Relaxed structures from a DFT study of an adatom of Ni on free-standing monolayer 1T-HfS2

They can include metastable forms and reference structures, such as a clean host or a free molecule. Learned potentials proposed many of the starting structures, and made any amorphous part.

A slab (Hf36NiS72, charge +1, net moment 1 μB), relaxed in HSE06:
109
Lattice="21.8967 0 0 -10.9484 18.9631 0 0 0 19" pbc="T T F"
S 0.003 4.212 7.741
S 3.664 4.219 7.744
S -1.827 7.372 7.749
S 1.829 7.373 7.744
S -3.654 10.536 7.75
S -0.002 10.536 7.741
S 3.653 10.533 7.741
S -1.83 13.699 7.747
S 1.823 13.697 7.741
S 5.478 13.692 7.744
S 9.127 13.681 7.744
S -0.003 16.86 7.749
S 3.651 16.86 7.749
S 7.303 16.855 7.74
S 1.816 1.052 7.76
S 5.47 1.056 7.763
S 9.122 1.057 7.759
S 12.773 1.061 7.762
S 16.424 1.059 7.752
S 20.076 1.052 7.768
S 7.301 4.214 7.762
S 10.955 4.214 7.769
S 14.595 4.216 7.762
S 18.244 4.21 7.752
S 5.481 7.371 7.752
S 9.13 7.372 7.765
S 12.776 7.37 7.769
S 16.417 7.371 7.762
S 7.305 10.531 7.752
S 10.95 10.534 7.762
S 14.594 10.535 7.76
S -5.479 13.7 7.756
S 12.769 13.698 7.763
S -7.307 16.861 7.766
S -3.655 16.859 7.756
S 10.946 16.865 7.76
Hf -1.82 3.204 9.139
Hf 1.878 3.19 9.142
Hf 9.125 15.742 9.141
Hf 7.264 18.938 9.139
Hf 3.663 -0.002 9.198
Hf 5.496 3.16 9.203
Hf 9.125 3.163 9.196
Hf 12.754 3.157 9.214
Hf 16.376 3.188 9.159
Hf -3.652 6.343 9.189
Hf 0.009 6.345 9.179
Hf 3.659 6.341 9.192
Hf 7.304 6.324 9.197
Hf 10.946 6.323 9.207
Hf 14.592 6.34 9.214
Hf -5.473 9.49 9.186
Hf -1.825 9.491 9.175
Hf 1.825 9.491 9.17
Hf 5.477 9.48 9.178
Hf 9.124 9.477 9.197
Hf 12.772 9.48 9.196
Hf -7.294 12.641 9.189
Hf -3.649 12.645 9.184
Hf -0.004 12.644 9.175
Hf 3.642 12.638 9.17
Hf 7.286 12.624 9.192
Hf 10.96 12.623 9.203
Hf -9.115 15.792 9.198
Hf -5.472 15.801 9.19
Hf -1.827 15.801 9.183
Hf 1.817 15.798 9.174
Hf 5.459 15.783 9.179
Hf -10.931 18.953 9.172
Hf -3.646 18.96 9.188
Hf -0.007 18.958 9.186
Hf 3.63 18.955 9.188
S 3.639 2.119 10.616
S 7.301 2.104 10.63
S 10.946 2.1 10.633
S 14.612 2.107 10.62
S -1.819 5.26 10.609
S 1.828 5.268 10.603
S 5.472 5.271 10.624
S 9.122 5.266 10.632
S 12.776 5.266 10.637
S 16.43 5.256 10.62
S -3.644 8.43 10.619
S 0.002 8.431 10.61
S 3.647 8.436 10.614
S 7.294 8.431 10.624
S 10.95 8.431 10.632
S 14.603 8.434 10.633
S -5.472 11.59 10.621
S -1.823 11.588 10.612
S 1.824 11.589 10.606
S 5.466 11.588 10.614
S 9.12 11.589 10.624
S 12.777 11.589 10.631
S -3.649 14.749 10.62
S 0.001 14.748 10.612
S 3.648 14.747 10.61
S 7.301 14.746 10.603
S -7.301 14.751 10.628
S 10.933 14.753 10.616
S -9.139 17.919 10.629
S -5.477 17.911 10.628
S -1.825 17.907 10.621
S 1.826 17.905 10.619
S 5.484 17.909 10.609
S 18.238 2.112 10.655
S 0.043 2.161 10.666
S 9.098 17.846 10.665
Ni 20.118 1.028 11.26

A slab (Hf36NiS72, charge +1, net moment 1 μB), relaxed in HSE06:
109
Lattice="21.8967 0 0 -10.9484 18.9631 0 0 0 19" pbc="T T F"
S 1.88 1.089 7.59
S 20.018 1.089 7.59
S 10.948 16.785 7.609
S 5.509 1.082 7.682
S 9.132 1.072 7.713
S 12.765 1.072 7.713
S 16.388 1.082 7.682
S 0.001 4.199 7.709
S 3.678 4.228 7.703
S 7.312 4.229 7.735
S 10.948 4.229 7.744
S 14.585 4.229 7.734
S 18.219 4.228 7.702
S -1.83 7.369 7.716
S 1.831 7.369 7.716
S 5.486 7.375 7.737
S 16.411 7.375 7.736
S -3.656 10.526 7.718
S 0.001 10.527 7.709
S 3.657 10.526 7.719
S 7.308 10.526 7.74
S 14.589 10.526 7.739
S -5.48 13.685 7.705
S -1.825 13.69 7.699
S 1.826 13.69 7.699
S 5.481 13.685 7.706
S 9.13 13.668 7.716
S 12.768 13.667 7.715
S -7.306 16.854 7.684
S -3.644 16.86 7.69
S 0.001 16.863 7.697
S 3.645 16.86 7.69
S 7.308 16.854 7.686
S 9.129 7.379 7.757
S 12.768 7.379 7.756
S 10.948 10.53 7.754
Hf -10.948 18.96 8.787
Hf 3.704 0.017 9.064
Hf 7.322 0 9.131
Hf 10.948 0.001 9.14
Hf 14.575 0 9.131
Hf 18.192 0.019 9.064
Hf 1.871 3.188 9.094
Hf 20.027 3.188 9.092
Hf 0 6.328 9.139
Hf -1.823 9.484 9.144
Hf 1.824 9.484 9.145
Hf -3.643 12.64 9.136
Hf 0 12.64 9.134
Hf 3.644 12.64 9.137
Hf -5.457 15.798 9.116
Hf -1.819 15.799 9.123
Hf 1.819 15.799 9.123
Hf 5.458 15.798 9.117
Hf 9.109 15.76 9.103
Hf 12.789 15.762 9.101
Hf 5.502 3.175 9.157
Hf 9.133 3.166 9.171
Hf 12.764 3.166 9.171
Hf 16.394 3.175 9.156
Hf -3.659 6.338 9.158
Hf 3.66 6.338 9.159
Hf 7.307 6.327 9.185
Hf 10.948 6.324 9.196
Hf 14.59 6.328 9.184
Hf -5.474 9.483 9.166
Hf 5.474 9.483 9.167
Hf 9.124 9.477 9.194
Hf 12.774 9.477 9.193
Hf -7.287 12.629 9.157
Hf 7.287 12.629 9.158
Hf 10.949 12.621 9.18
S -0.001 2.048 10.503
S 3.635 2.087 10.54
S 18.262 2.087 10.539
S -9.114 17.942 10.496
S -5.483 17.919 10.537
S 5.483 17.919 10.537
S 9.114 17.943 10.497
S 7.296 2.096 10.586
S 10.949 2.096 10.595
S 14.601 2.096 10.585
S -1.822 5.241 10.563
S 1.823 5.241 10.563
S 5.467 5.261 10.599
S 9.121 5.262 10.618
S 12.776 5.262 10.617
S 16.43 5.261 10.598
S -3.641 8.427 10.591
S 0 8.418 10.577
S 3.641 8.427 10.593
S 7.29 8.432 10.616
S 10.949 8.432 10.628
S 14.607 8.432 10.615
S -5.465 11.598 10.589
S -1.822 11.591 10.572
S 1.823 11.591 10.573
S 5.466 11.598 10.59
S 9.118 11.603 10.61
S 12.78 11.603 10.61
S -7.302 14.768 10.558
S -3.652 14.757 10.56
S 0 14.751 10.561
S 3.652 14.757 10.561
S 7.302 14.768 10.559
S 10.949 14.79 10.56
S -1.825 17.904 10.567
S 1.826 17.904 10.567
Ni 10.947 18.919 11.41

A slab (Hf36NiS72, net moment 2 μB), relaxed in HSE06:
109
Lattice="21.8967 0 0 -10.9484 18.9631 0 0 0 19" pbc="T T F"
S 16.42 1.048 7.776
S 20.076 1.048 7.765
S 1.835 1.056 7.764
S 5.477 1.052 7.777
S 9.129 1.053 7.783
S 12.774 1.054 7.775
S 0.003 4.212 7.76
S 3.656 4.211 7.77
S 7.305 4.211 7.775
S 10.952 4.21 7.784
S 14.595 4.21 7.774
S 18.246 4.21 7.772
S -1.826 7.375 7.765
S 1.829 7.372 7.763
S 5.48 7.371 7.771
S 9.127 7.374 7.779
S 12.771 7.374 7.78
S 16.419 7.375 7.772
S -3.653 10.537 7.769
S -0.001 10.536 7.765
S 3.654 10.533 7.76
S 7.302 10.525 7.766
S 10.946 10.538 7.778
S 14.594 10.538 7.778
S -5.478 13.697 7.778
S -1.827 13.698 7.772
S 1.827 13.698 7.771
S 5.48 13.694 7.765
S 9.119 13.701 7.783
S 12.766 13.699 7.786
S -7.302 16.857 7.776
S -3.65 16.858 7.779
S 0.002 16.861 7.773
S 3.652 16.861 7.774
S 7.302 16.854 7.771
S 10.942 16.857 7.782
Hf 0.045 0.024 9.173
Hf 3.667 -0.001 9.219
Hf 7.302 0.001 9.211
Hf 14.558 0.022 9.185
Hf 18.251 0.032 9.17
Hf -1.819 3.173 9.203
Hf 1.833 3.174 9.21
Hf 5.478 3.161 9.211
Hf 9.126 3.159 9.219
Hf 12.77 3.173 9.228
Hf 16.423 3.172 9.211
Hf -3.649 6.325 9.199
Hf 0.001 6.324 9.194
Hf 3.653 6.319 9.197
Hf 7.301 6.318 9.212
Hf 10.949 6.318 9.212
Hf 14.599 6.322 9.208
Hf -5.475 9.482 9.208
Hf -1.826 9.482 9.2
Hf 1.823 9.479 9.194
Hf 5.466 9.467 9.212
Hf 9.134 9.467 9.222
Hf 12.775 9.481 9.211
Hf -7.298 12.642 9.214
Hf -3.65 12.642 9.208
Hf -0.003 12.64 9.199
Hf 3.641 12.631 9.203
Hf 7.3 12.591 9.175
Hf 10.954 12.637 9.221
Hf -9.116 15.801 9.22
Hf -5.473 15.802 9.211
Hf -1.826 15.801 9.207
Hf 1.813 15.797 9.209
Hf 5.446 15.783 9.167
Hf 9.136 15.795 9.191
Hf -0.012 18.96 9.228
S 0.004 2.109 10.628
S 3.65 2.109 10.649
S 7.3 2.105 10.647
S 14.606 2.097 10.642
S 18.253 2.096 10.646
S -1.823 5.269 10.634
S 1.825 5.274 10.636
S 5.472 5.269 10.641
S 9.126 5.268 10.648
S 16.429 5.268 10.641
S -3.647 8.426 10.636
S 0.002 8.427 10.634
S 3.644 8.425 10.636
S 14.6 8.428 10.648
S -5.474 11.588 10.644
S -1.822 11.587 10.636
S 1.824 11.586 10.634
S 5.475 11.585 10.629
S 9.113 11.591 10.642
S 12.773 11.59 10.649
S -7.299 14.749 10.649
S -3.648 14.748 10.647
S 0.002 14.743 10.64
S 3.661 14.749 10.645
S -9.129 17.918 10.64
S -5.471 17.907 10.65
S 1.836 17.907 10.642
S 10.952 2.105 10.661
S 12.778 5.271 10.654
S 7.297 8.427 10.65
S 10.953 8.426 10.651
S 7.278 14.683 10.697
S 10.934 14.759 10.661
S -1.826 17.904 10.653
S 5.453 17.919 10.691
S 9.178 17.963 10.698
Ni 7.343 16.837 11.24

A slab (Hf36NiS72, charge +2, net moment 2 μB), relaxed in rev-vdW-DF2:
109
Lattice="21.7761 0 0 -10.888 18.8586 0 0 0 19" pbc="T T F"
S 7.26 16.764 7.815
S 1.842 1.064 7.898
S 5.447 1.059 7.945
S 9.072 1.059 7.944
S 12.677 1.064 7.897
S 16.319 1.053 7.854
S 19.977 1.052 7.855
S 0.019 4.187 7.907
S 3.641 4.188 7.945
S 10.879 4.188 7.944
S 14.5 4.187 7.906
S 18.148 4.188 7.882
S -1.807 7.329 7.889
S 1.831 7.325 7.915
S 5.453 7.327 7.945
S 9.066 7.327 7.944
S 12.688 7.325 7.915
S 16.327 7.329 7.888
S 7.26 10.447 7.898
S -3.628 10.477 7.883
S 0.009 10.475 7.889
S 3.643 10.464 7.907
S 10.876 10.464 7.906
S 14.511 10.475 7.888
S -5.444 13.629 7.889
S -1.812 13.629 7.889
S 1.819 13.622 7.882
S 5.448 13.606 7.855
S 9.071 13.607 7.855
S 12.701 13.622 7.882
S -7.253 16.782 7.906
S -3.628 16.782 7.915
S -0.004 16.782 7.906
S 3.62 16.774 7.854
S 10.899 16.774 7.854
S 7.26 4.191 7.964
Hf 18.147 0.035 9.222
Hf 5.414 15.699 9.222
Hf 9.105 15.698 9.222
Hf 0.058 0.033 9.276
Hf 14.46 0.034 9.275
Hf -1.811 3.168 9.333
Hf 16.33 3.167 9.333
Hf -3.629 6.297 9.331
Hf -0.001 6.297 9.347
Hf 14.521 6.297 9.346
Hf -5.439 9.432 9.333
Hf -1.817 9.432 9.333
Hf 1.806 9.427 9.347
Hf 12.714 9.427 9.346
Hf 7.26 12.506 9.276
Hf -7.249 12.568 9.331
Hf -3.628 12.569 9.333
Hf -0.008 12.568 9.331
Hf 3.611 12.558 9.333
Hf 10.909 12.558 9.333
Hf -9.05 15.707 9.332
Hf -5.435 15.709 9.347
Hf -1.822 15.709 9.347
Hf 1.792 15.706 9.333
Hf 7.259 0.002 9.39
Hf 5.45 3.146 9.417
Hf 9.069 3.146 9.416
Hf 1.825 3.167 9.391
Hf 12.694 3.167 9.391
Hf 3.631 6.286 9.39
Hf 7.26 6.281 9.416
Hf 10.887 6.286 9.39
Hf 5.43 9.409 9.391
Hf 9.09 9.41 9.391
Hf -7.233 18.856 9.392
Hf -0.024 18.856 9.391
S 18.148 2.05 10.754
S -0.02 2.068 10.783
S 3.616 2.088 10.84
S 10.904 2.088 10.839
S 14.539 2.068 10.782
S -1.822 5.23 10.79
S 1.798 5.244 10.828
S 12.722 5.244 10.828
S 16.341 5.23 10.79
S -3.628 8.38 10.783
S -0.006 8.386 10.795
S 3.617 8.395 10.828
S 7.26 8.399 10.839
S 10.903 8.395 10.827
S 14.525 8.386 10.794
S -5.445 11.526 10.783
S -1.812 11.526 10.783
S 1.819 11.537 10.79
S 12.7 11.537 10.789
S 5.459 11.558 10.783
S 9.061 11.557 10.783
S 7.26 14.638 10.81
S -7.27 14.666 10.789
S -3.628 14.66 10.795
S 0.013 14.666 10.79
S 3.67 14.692 10.754
S 10.849 14.691 10.753
S -9.107 17.807 10.783
S -5.447 17.793 10.828
S -1.809 17.793 10.828
S 1.851 17.807 10.783
S 5.418 17.827 10.81
S 9.101 17.827 10.81
S 7.26 2.085 10.856
S 5.436 5.245 10.856
S 9.084 5.245 10.856
Ni 7.258 16.763 11.185

A slab (Hf36NiS72, charge +1, net moment 1 μB), relaxed in rev-vdW-DF2:
109
Lattice="21.7761 0 0 -10.888 18.8586 0 0 0 19" pbc="T T F"
S 7.259 16.764 7.832
S 5.446 1.049 7.91
S 9.081 1.049 7.919
S 12.7 1.049 7.904
S 1.824 1.055 7.891
S 16.326 1.052 7.876
S 19.968 1.051 7.871
S 0.007 4.189 7.89
S 3.638 4.187 7.903
S 7.267 4.186 7.918
S 10.891 4.184 7.919
S 14.511 4.185 7.905
S 18.146 4.188 7.889
S -1.814 7.333 7.885
S 1.82 7.33 7.889
S 5.452 7.329 7.903
S 9.074 7.332 7.91
S 12.698 7.329 7.902
S 16.328 7.332 7.89
S -3.632 10.478 7.885
S 0.001 10.477 7.884
S 3.634 10.471 7.888
S 7.257 10.465 7.89
S 10.881 10.474 7.898
S 14.513 10.477 7.889
S -5.447 13.624 7.889
S -1.815 13.625 7.889
S 1.815 13.623 7.887
S 5.444 13.613 7.869
S 9.066 13.612 7.874
S 12.697 13.623 7.889
S -7.259 16.771 7.898
S -3.627 16.771 7.901
S 0.002 16.772 7.904
S 3.623 16.767 7.874
S 10.892 16.774 7.874
Hf 0.03 0.021 9.303
Hf 14.495 0.012 9.31
Hf 18.149 0.021 9.274
Hf -1.809 3.159 9.336
Hf 16.333 3.156 9.345
Hf -3.627 6.292 9.333
Hf 0.001 6.292 9.334
Hf 3.631 6.284 9.344
Hf 14.521 6.292 9.345
Hf -5.442 9.431 9.336
Hf -1.816 9.43 9.332
Hf 1.81 9.425 9.333
Hf 12.707 9.428 9.34
Hf 7.255 12.533 9.301
Hf -7.254 12.571 9.335
Hf -3.629 12.57 9.336
Hf -0.004 12.567 9.332
Hf 3.618 12.559 9.333
Hf 10.898 12.564 9.34
Hf -9.063 15.711 9.34
Hf -5.441 15.713 9.34
Hf -1.819 15.71 9.344
Hf 1.801 15.708 9.343
Hf 5.424 15.702 9.272
Hf 9.087 15.706 9.262
Hf 3.642 0.001 9.362
Hf 7.26 0.002 9.36
Hf 5.446 3.146 9.364
Hf 9.072 3.144 9.377
Hf 1.819 3.157 9.357
Hf 12.702 3.155 9.376
Hf 7.257 6.283 9.364
Hf 10.887 6.284 9.36
Hf 5.433 9.417 9.356
Hf 9.08 9.417 9.362
Hf -0.011 18.854 9.376
S -0.001 2.095 10.781
S 3.626 2.094 10.805
S 7.258 2.09 10.816
S 10.897 2.09 10.818
S 14.532 2.079 10.793
S 18.155 2.068 10.774
S -1.814 5.237 10.786
S 1.811 5.246 10.795
S 5.44 5.241 10.808
S 9.077 5.242 10.816
S 12.711 5.245 10.81
S 16.339 5.236 10.792
S -3.629 8.382 10.784
S -0.002 8.383 10.784
S 3.622 8.382 10.795
S 7.258 8.386 10.804
S 10.893 8.388 10.804
S 14.52 8.385 10.791
S -5.446 11.526 10.785
S -1.814 11.524 10.784
S 1.816 11.526 10.784
S 5.444 11.527 10.779
S 9.063 11.54 10.785
S 12.7 11.53 10.789
S 7.248 14.612 10.829
S -7.265 14.668 10.789
S -3.631 14.664 10.791
S 0.006 14.663 10.791
S 3.658 14.674 10.771
S 10.861 14.684 10.769
S -9.091 17.812 10.786
S -5.447 17.804 10.804
S -1.816 17.8 10.81
S 1.835 17.806 10.792
S 5.422 17.822 10.81
S 9.118 17.848 10.831
Ni 7.286 16.747 11.168

A slab (Hf36NiS72), relaxed in rev-vdW-DF2:
109
Lattice="21.7761 0 0 -10.888 18.8586 0 0 0 19" pbc="T T F"
S 19.962 1.048 7.846
S 1.815 1.047 7.892
S 5.44 1.045 7.893
S 9.073 1.044 7.888
S 12.707 1.045 7.893
S 16.331 1.048 7.892
S 0 4.191 7.892
S 3.619 4.185 7.894
S 7.255 4.188 7.885
S 10.892 4.188 7.885
S 14.527 4.185 7.894
S 18.147 4.192 7.892
S -1.815 7.33 7.9
S 1.81 7.332 7.893
S 5.44 7.332 7.884
S 9.073 7.334 7.881
S 12.707 7.332 7.885
S 16.337 7.332 7.894
S -3.629 10.476 7.893
S -0.001 10.476 7.893
S 3.626 10.479 7.887
S 7.259 10.482 7.884
S 10.888 10.482 7.885
S 14.521 10.479 7.888
S -5.444 13.621 7.893
S -1.815 13.62 7.893
S 1.815 13.621 7.893
S 5.443 13.625 7.893
S 9.074 13.631 7.893
S 12.703 13.625 7.893
S -7.261 16.765 7.9
S -3.63 16.763 7.893
S 0.001 16.763 7.893
S 3.632 16.765 7.9
S 7.258 16.763 7.891
S 10.889 16.763 7.891
Hf 0 -0.001 9.327
Hf 3.631 0.001 9.35
Hf 7.259 0.002 9.341
Hf 10.887 0.002 9.341
Hf 18.148 0 9.325
Hf -1.814 3.143 9.326
Hf 1.805 3.137 9.335
Hf 5.44 3.141 9.341
Hf 9.073 3.145 9.33
Hf 12.707 3.141 9.341
Hf 16.342 3.137 9.335
Hf 3.625 6.283 9.341
Hf 7.258 6.285 9.329
Hf 10.889 6.286 9.329
Hf 14.522 6.283 9.342
Hf -5.446 9.429 9.342
Hf -1.815 9.429 9.342
Hf 1.817 9.429 9.341
Hf 5.446 9.428 9.33
Hf 9.073 9.43 9.329
Hf 12.701 9.428 9.331
Hf -7.259 12.571 9.341
Hf -3.629 12.572 9.342
Hf 0 12.572 9.342
Hf 3.63 12.571 9.34
Hf 7.258 12.577 9.341
Hf 10.888 12.576 9.341
Hf -9.074 15.713 9.349
Hf -5.444 15.716 9.342
Hf -1.815 15.716 9.342
Hf 1.815 15.716 9.342
Hf 5.444 15.714 9.35
Hf 9.073 15.725 9.333
Hf 14.516 0.001 9.35
Hf -3.631 6.286 9.35
Hf 0.002 6.287 9.35
S 0.048 2.123 10.837
S 3.635 2.097 10.792
S 7.262 2.098 10.785
S 10.884 2.098 10.786
S 14.513 2.098 10.792
S 18.1 2.122 10.837
S -1.815 5.225 10.795
S 1.819 5.242 10.792
S 5.446 5.24 10.785
S 9.073 5.239 10.779
S 12.701 5.239 10.785
S 16.328 5.242 10.793
S -3.63 8.383 10.794
S 0.001 8.383 10.794
S 3.633 8.384 10.785
S 7.259 8.381 10.779
S 10.887 8.381 10.779
S 14.514 8.384 10.786
S -5.445 11.525 10.79
S -1.815 11.525 10.791
S 1.815 11.524 10.79
S 5.444 11.521 10.785
S 9.073 11.523 10.784
S 12.702 11.521 10.785
S -7.258 14.667 10.793
S -3.629 14.668 10.791
S 0 14.668 10.791
S 3.629 14.667 10.793
S 7.258 14.663 10.791
S 10.889 14.663 10.792
S -9.084 17.817 10.795
S -5.443 17.811 10.793
S -1.815 17.812 10.79
S 1.813 17.811 10.794
S 5.456 17.817 10.794
S 9.073 17.756 10.837
Ni 19.96 1.047 11.154

A slab (Hf36NiS72, charge -1, net moment 1 μB), relaxed in rev-vdW-DF2:
109
Lattice="21.7761 0 0 -10.888 18.8586 0 0 0 19" pbc="T T F"
S 1.816 1.049 7.909
S 5.44 1.046 7.901
S 9.073 1.046 7.902
S 12.707 1.046 7.9
S 16.331 1.049 7.909
S 19.961 1.047 7.853
S 0.002 4.191 7.907
S 3.618 4.184 7.911
S 7.255 4.189 7.903
S 10.891 4.189 7.903
S 14.529 4.184 7.911
S 18.144 4.191 7.908
S -1.815 7.331 7.911
S 1.811 7.332 7.901
S 5.441 7.332 7.904
S 9.073 7.334 7.897
S 12.705 7.333 7.904
S 16.335 7.332 7.9
S -3.63 10.475 7.903
S 0 10.475 7.903
S 3.628 10.478 7.903
S 7.259 10.481 7.905
S 10.888 10.481 7.905
S 14.518 10.478 7.904
S -5.446 13.621 7.904
S -1.815 13.62 7.896
S 1.817 13.621 7.903
S 5.445 13.624 7.903
S 9.073 13.633 7.915
S 12.702 13.624 7.903
S -7.262 16.764 7.913
S -3.631 16.764 7.903
S 0.001 16.764 7.903
S 3.633 16.764 7.912
S 7.26 16.761 7.911
S 10.887 16.76 7.911
Hf -0.001 0 9.346
Hf 18.148 0.001 9.347
Hf -1.815 3.141 9.344
Hf 9.073 3.145 9.348
Hf 5.446 9.428 9.349
Hf 12.701 9.428 9.349
Hf -3.631 12.571 9.35
Hf 0.002 12.571 9.35
Hf -1.815 15.717 9.35
Hf 3.627 0.002 9.365
Hf 7.257 0.004 9.355
Hf 10.89 0.004 9.355
Hf 14.52 0.002 9.364
Hf 1.802 3.136 9.359
Hf 5.437 3.142 9.359
Hf 12.71 3.142 9.357
Hf 16.345 3.135 9.36
Hf -3.63 6.283 9.364
Hf 0 6.283 9.363
Hf 3.625 6.281 9.359
Hf 7.257 6.285 9.351
Hf 10.89 6.285 9.35
Hf 14.522 6.281 9.358
Hf -1.815 9.428 9.352
Hf 1.817 9.426 9.355
Hf 9.073 9.432 9.352
Hf 16.329 9.425 9.356
Hf 3.634 12.572 9.356
Hf 7.261 12.579 9.361
Hf 10.885 12.579 9.361
Hf 14.513 12.572 9.357
Hf -9.076 15.717 9.367
Hf -5.446 15.716 9.354
Hf 1.816 15.716 9.353
Hf 5.446 15.717 9.366
Hf 9.073 15.731 9.363
S 3.635 2.095 10.812
S 7.263 2.097 10.804
S 10.884 2.097 10.803
S 14.511 2.095 10.811
S -1.815 5.228 10.82
S 1.816 5.244 10.811
S 5.445 5.239 10.813
S 9.073 5.238 10.801
S 12.702 5.239 10.812
S 16.33 5.244 10.811
S -3.629 8.384 10.806
S -0.001 8.384 10.806
S 3.632 8.384 10.804
S 7.258 8.381 10.802
S 10.888 8.381 10.802
S 14.515 8.384 10.804
S -5.443 11.525 10.808
S -1.815 11.525 10.8
S 1.814 11.525 10.807
S 5.443 11.521 10.805
S 9.073 11.523 10.815
S 12.704 11.52 10.806
S -7.256 14.667 10.809
S -3.628 14.667 10.801
S -0.001 14.667 10.8
S 3.626 14.667 10.808
S 7.254 14.663 10.814
S 10.892 14.663 10.815
S -9.082 17.817 10.823
S -5.442 17.809 10.807
S -1.815 17.81 10.807
S 1.813 17.809 10.806
S 5.452 17.817 10.822
S 0.052 2.126 10.862
S 18.095 2.126 10.863
S 9.073 17.751 10.864
Ni 19.962 1.047 11.147
